Relaxed structures: In0.3125Ga0.6875As0.75Sb0.25/GaAs0.4375Sb0.5625 on InP(001)

Each layer is strained to the substrate's lattice, and an alloy is one quasirandom cell.

A superlattice of the two layers (As27Ga39In9Sb21), relaxed in r2SCAN:
96
Lattice="8.3226 0 0 0 8.3226 0 0 0 35.5331" pbc="T T T"
Ga 0.093 4.095 0.647
Ga 4.184 0.007 0.728
Ga 4.052 4.14 0.693
In 8.276 0.036 0.761
As 2.194 0.026 2.105
As 2.071 4.108 2.116
Sb 6.232 4.216 2.162
As 6.101 8.266 2.224
In 2.185 6.254 3.62
In 2.132 2.034 3.742
Ga 6.11 6.341 3.706
In 6.192 1.989 3.819
Sb 8.243 6.382 5.177
As 0.02 1.894 5.274
As 4.22 6.287 5.277
As 4.142 2.055 5.409
In 8.309 4.072 6.641
Ga 4.174 4.199 6.612
Ga 4.163 8.313 6.79
Ga 0 0.045 6.865
As 2.095 0.002 8.204
As 6.229 0.015 8.222
Sb 2.182 4.172 8.254
Sb 6.138 4.157 8.275
Ga 2.126 1.975 9.681
Ga 6.199 1.984 9.701
Ga 6.212 6.348 9.682
Ga 2.109 6.359 9.672
As 0 2.109 10.994
As 0.008 6.218 10.971
As 4.163 2.007 11.096
As 4.15 6.314 11.078
Ga 0.053 4.179 12.349
Ga 4.108 4.158 12.347
Ga 4.163 0 12.525
In 8.298 8.305 12.541
As 2.091 4.146 13.733
As 2.183 0.016 13.92
Sb 6.228 4.234 13.891
As 6.117 8.248 13.997
In 2.102 2.13 15.422
In 2.194 6.191 15.357
In 6.224 2.006 15.543
Ga 6.112 6.323 15.476
Sb 8.262 6.271 16.942
As 0.037 2.051 17.032
As 4.212 6.25 17.025
As 4.127 2.081 17.07
Ga 4.088 0.015 18.433
Ga 8.29 4.086 18.369
Ga 4.193 4.158 18.374
Ga 0.096 0.069 18.475
As 2.091 0.032 19.895
Sb 2.072 4.165 19.871
Sb 6.251 0.037 19.952
Sb 6.252 4.124 19.975
Ga 2.075 6.347 21.299
Ga 2.039 2.013 21.375
Ga 6.249 6.249 21.468
Ga 6.327 2.071 21.582
As 0.087 2.064 22.895
Sb 0.063 6.257 22.938
Sb 4.1 6.258 22.94
Sb 4.112 2.068 22.976
Ga 0.108 0.115 24.387
Ga 0.117 4.045 24.371
Ga 4.038 4.169 24.505
Ga 4.05 8.317 24.525
As 2.035 0.029 25.904
Sb 6.282 0.031 25.884
As 2.035 4.13 25.908
Sb 6.277 4.13 25.893
Ga 1.985 6.246 27.225
Ga 2.066 2.074 27.315
Ga 6.375 6.257 27.395
Ga 6.248 2.063 27.485
As 4.109 2.047 28.742
As 0.047 2.067 28.76
As 0.071 6.261 28.764
Sb 4.128 6.261 28.758
Ga 4.127 4.035 30.143
Ga 0.049 4.16 30.077
Ga 0.098 0.009 30.158
Ga 4.053 0.113 30.262
Sb 6.266 4.119 31.613
Sb 6.272 0.034 31.682
As 2.038 0.061 31.679
Sb 2.067 4.129 31.697
Ga 6.212 6.207 33.148
Ga 2.093 6.36 33.059
Ga 1.974 1.994 33.221
Ga 6.373 2.109 33.265
Sb 0.024 6.181 34.616
As 0.018 2.123 34.716
Sb 4.166 2.059 34.68
Sb 4.122 6.254 34.692
